Relaxed structures from a DFT study of these cases:
- Pd (Fm-3m)
- pseudomorphic Pd on Nb(110)

They can include metastable forms and reference structures, such as a clean host or a free molecule. Learned potentials proposed many of the starting structures, and made any amorphous part.

Whole layers (Nb8Pd), relaxed in r2SCAN+rVV10 with the first 2 atoms held:
9
Lattice="2.8524 0 0 1.9016 2.6893 0 0 0 38.3" pbc="T T F"
Nb 0 0 2
Nb 0.951 1.345 4.329
Nb 1.903 2.688 6.649
Nb 0.953 1.343 8.974
Nb 1.905 2.687 11.298
Nb 0.959 1.34 13.635
Nb 1.917 2.68 15.945
Nb 0.963 1.339 18.282
Pd 2.211 2.474 20.356

Whole layers (Nb8Pd), relaxed in PBEsol with the first 2 atoms held:
9
Lattice="2.8331 0 0 1.8887 2.6711 0 0 0 38.0407" pbc="T T F"
Nb 0 0 1.986
Nb 0.944 1.336 4.3
Nb 1.89 2.67 6.609
Nb 0.946 1.334 8.917
Nb 1.892 2.668 11.226
Nb 0.95 1.331 13.548
Nb 1.9 2.663 15.844
Nb 0.947 1.333 18.171
Pd 2.208 2.445 20.235

Whole layers (Nb8Pd), relaxed in rev-vdW-DF2 with the first 2 atoms held:
9
Lattice="2.8514 0 0 1.9009 2.6883 0 0 0 38.2862" pbc="T T F"
Nb 0 0 1.999
Nb 0.951 1.344 4.327
Nb 2.851 0 6.653
Nb 3.799 1.345 8.975
Nb 2.849 0 11.297
Nb 3.8 1.344 13.634
Nb 1.902 2.685 15.946
Nb 3.793 1.347 18.286
Pd 2.212 2.465 20.373

Whole layers (Nb8Pd), relaxed in RPBE with the first 2 atoms held:
9
Lattice="2.8831 0 0 1.9221 2.7182 0 0 0 38.7117" pbc="T T F"
Nb 0 0 2.022
Nb 0.961 1.359 4.376
Nb 0 0 6.721
Nb 0.961 1.359 9.07
Nb 1.923 2.718 11.418
Nb 0.964 1.357 13.78
Nb 1.93 2.712 16.116
Nb 0.963 1.357 18.472
Pd 2.245 2.489 20.586

Whole layers (Nb8Pd2), relaxed in PBEsol with the first 2 atoms held:
10
Lattice="2.8331 0 0 1.8887 2.6711 0 0 0 38.0407" pbc="T T F"
Nb 0 0 1.987
Nb 0.944 1.336 4.3
Nb 0 0 6.611
Nb 0.945 1.335 8.922
Nb 4.721 2.671 11.231
Nb 3.775 1.336 13.556
Nb 2.825 0.004 15.862
Nb 3.762 1.344 18.145
Pd 2.669 0.114 20.228
Pd 1.149 1.189 22.329

Whole layers (Nb8Pd2), relaxed in rev-vdW-DF2 with the first 2 atoms held:
10
Lattice="2.8514 0 0 1.9009 2.6883 0 0 0 38.2862" pbc="T T F"
Nb 0 0 1.999
Nb 0.951 1.344 4.327
Nb 1.903 2.687 6.654
Nb 0.955 1.341 8.978
Nb 1.907 2.684 11.3
Nb 0.955 1.339 13.64
Nb 1.901 2.687 15.959
Nb 3.797 1.346 18.255
Pd 2.695 0.109 20.358
Pd 1.17 1.188 22.495

Whole layers (Nb8Pd2), relaxed in RPBE with the first 2 atoms held:
10
Lattice="2.8831 0 0 1.9221 2.7182 0 0 0 38.7117" pbc="T T F"
Nb 0 0 2.021
Nb 0.961 1.359 4.376
Nb 2.883 0 6.722
Nb 3.844 1.359 9.072
Nb 2.882 0.001 11.42
Nb 3.839 1.362 13.785
Nb 2.869 0.009 16.128
Nb 3.822 1.374 18.441
Pd 2.699 0.129 20.57
Pd 1.157 1.22 22.76

Whole layers (Nb8Pd2), relaxed in r2SCAN+rVV10 with the first 2 atoms held:
10
Lattice="2.8524 0 0 1.9016 2.6893 0 0 0 38.3" pbc="T T F"
Nb 0 0 2
Nb 0.951 1.345 4.329
Nb 4.752 2.688 6.649
Nb 3.797 1.34 8.975
Nb 4.744 2.681 11.298
Nb 3.792 1.331 13.638
Nb 1.896 2.668 15.955
Nb 0.952 1.317 18.243
Pd 2.029 2.572 20.33
Pd 3.559 1.489 22.442

Whole layers (Nb8Pd2), relaxed in r2SCAN+rVV10 with the first 2 atoms held:
10
Lattice="2.8524 0 0 1.9016 2.6893 0 0 0 38.3" pbc="T T F"
Nb 0 0 2
Nb 0.951 1.345 4.329
Nb 1.903 2.688 6.649
Nb 0.956 1.342 8.976
Nb 1.91 2.687 11.299
Nb 0.958 1.345 13.638
Nb 2.852 0.005 15.956
Nb 3.795 1.355 18.244
Pd 2.712 0.103 20.331
Pd 1.181 1.187 22.442

Whole layers (Nb8Pd3), relaxed in PBEsol with the first 2 atoms held:
11
Lattice="2.8331 0 0 1.8887 2.6711 0 0 0 38.0407" pbc="T T F"
Nb 0 0 1.987
Nb 0.944 1.336 4.3
Nb 0.002 0.001 6.61
Nb 0.951 1.338 8.919
Nb 0.01 0.005 11.227
Nb 0.955 1.345 13.547
Nb 2.834 0.019 15.858
Nb 3.766 1.365 18.162
Pd 2.56 0.215 20.251
Pd 1.108 1.241 22.353
Pd 2.754 0.075 24.386

Whole layers (Nb8Pd3), relaxed in rev-vdW-DF2 with the first 2 atoms held:
11
Lattice="2.8514 0 0 1.9009 2.6883 0 0 0 38.2862" pbc="T T F"
Nb 0 0 1.999
Nb 0.951 1.344 4.327
Nb 1.902 2.688 6.653
Nb 0.954 1.343 8.976
Nb 1.906 2.687 11.299
Nb 0.953 1.345 13.633
Nb 2.842 0.009 15.959
Nb 3.779 1.362 18.276
Pd 2.555 0.21 20.383
Pd 1.089 1.247 22.518
Pd 2.737 0.08 24.59

Whole layers (Nb8Pd3), relaxed in RPBE with the first 2 atoms held:
11
Lattice="2.8831 0 0 1.9221 2.7182 0 0 0 38.7117" pbc="T T F"
Nb 0 0 2.021
Nb 0.961 1.359 4.376
Nb 0.001 0 6.721
Nb 0.962 1.356 9.071
Nb 1.922 2.711 11.419
Nb 0.957 1.35 13.779
Nb 4.789 2.715 16.129
Nb 3.814 1.366 18.463
Pd 2.604 0.183 20.594
Pd 1.132 1.224 22.788
Pd 2.798 0.044 24.909

Whole layers (Nb8Pd3, net moment 0.6 μB), relaxed in r2SCAN+rVV10 with the first 2 atoms held:
11
Lattice="2.8524 0 0 1.9016 2.6893 0 0 0 38.3" pbc="T T F"
Nb 0 0 2
Nb 0.951 1.345 4.329
Nb 0.001 0.001 6.649
Nb 0.953 1.347 8.976
Nb 0.003 0.005 11.299
Nb 3.804 1.353 13.632
Nb 2.842 0.018 15.958
Nb 3.778 1.373 18.27
Pd 2.617 0.177 20.365
Pd 1.145 1.218 22.48
Pd 2.37 2.37 24.518

Whole layers (Nb8Pd3, net moment 0.5 μB), relaxed in r2SCAN+rVV10 with the first 2 atoms held:
11
Lattice="2.8524 0 0 1.9016 2.6893 0 0 0 38.3" pbc="T T F"
Nb 0 0 2
Nb 0.951 1.345 4.329
Nb 1.902 2.689 6.649
Nb 0.95 1.344 8.975
Nb 4.753 2.688 11.299
Nb 0.953 1.341 13.634
Nb 1.917 2.675 15.957
Nb 0.984 1.318 18.271
Pd 2.172 2.495 20.361
Pd 3.634 1.461 22.474
Pd 1.994 2.622 24.508

Whole layers (Nb8Pd3, net moment 0.5 μB), relaxed in r2SCAN+rVV10 with the first 2 atoms held:
11
Lattice="2.8524 0 0 1.9016 2.6893 0 0 0 38.3" pbc="T T F"
Nb 0 0 2
Nb 0.951 1.345 4.329
Nb 1.903 2.689 6.65
Nb 0.956 1.344 8.977
Nb 1.91 2.688 11.301
Nb 0.959 1.345 13.636
Nb 2.849 0.009 15.961
Nb 3.784 1.365 18.274
Pd 2.605 0.18 20.365
Pd 1.147 1.21 22.478
Pd 2.795 0.044 24.512

Whole layers (Nb8Pd, net moment 0.1 μB), relaxed in r2SCAN+rVV10 with the first 2 atoms held:
9
Lattice="2.8524 0 0 1.9016 2.6893 0 0 0 38.3" pbc="T T F"
Nb 0 0 2
Nb 0.951 1.345 4.329
Nb 1.901 2.688 6.651
Nb 3.801 1.343 8.974
Nb 4.747 2.688 11.3
Nb 3.79 1.346 13.628
Nb 2.836 0.003 15.916
Pd 3.645 1.446 18.107
Nb 1.941 2.652 20.254

Whole layers (Nb8Pd, net moment 0.1 μB), relaxed in r2SCAN+rVV10 with the first 2 atoms held:
9
Lattice="2.8524 0 0 1.9016 2.6893 0 0 0 38.3" pbc="T T F"
Nb 0 0 2
Nb 0.951 1.345 4.329
Nb 2.851 0.001 6.651
Nb 3.8 1.347 8.974
Nb 2.849 0.002 11.3
Nb 0.951 1.344 13.629
Nb 1.903 2.688 15.916
Pd 1.081 1.253 18.107
Nb 2.784 0.048 20.254

Whole layers (Nb8Pd), relaxed in PBEsol with the first 2 atoms held:
9
Lattice="2.8331 0 0 1.8887 2.6711 0 0 0 38.0407" pbc="T T F"
Nb 0 0 1.986
Nb 0.944 1.336 4.3
Nb 1.889 2.671 6.612
Nb 3.776 1.336 8.917
Nb 2.829 0.002 11.231
Nb 3.767 1.342 13.543
Nb 2.82 0.007 15.825
Pd 3.567 1.482 18.011
Nb 1.948 2.627 20.152

Whole layers (Nb8Pd), relaxed in rev-vdW-DF2 with the first 2 atoms held:
9
Lattice="2.8514 0 0 1.9009 2.6883 0 0 0 38.2862" pbc="T T F"
Nb 0 0 1.999
Nb 0.951 1.344 4.327
Nb 1.901 2.688 6.655
Nb 3.801 1.344 8.974
Nb 2.848 0.002 11.302
Nb 3.791 1.35 13.63
Nb 2.84 0.006 15.925
Pd 3.586 1.494 18.131
Nb 1.968 2.638 20.296

Whole layers (Nb8Pd), relaxed in RPBE with the first 2 atoms held:
9
Lattice="2.8831 0 0 1.9221 2.7182 0 0 0 38.7117" pbc="T T F"
Nb 0 0 2.022
Nb 0.961 1.359 4.376
Nb 1.923 2.718 6.724
Nb 0.962 1.359 9.07
Nb 2.881 0.003 11.422
Nb 3.837 1.366 13.776
Nb 2.874 0.008 16.085
Pd 3.649 1.498 18.328
Nb 1.988 2.673 20.516
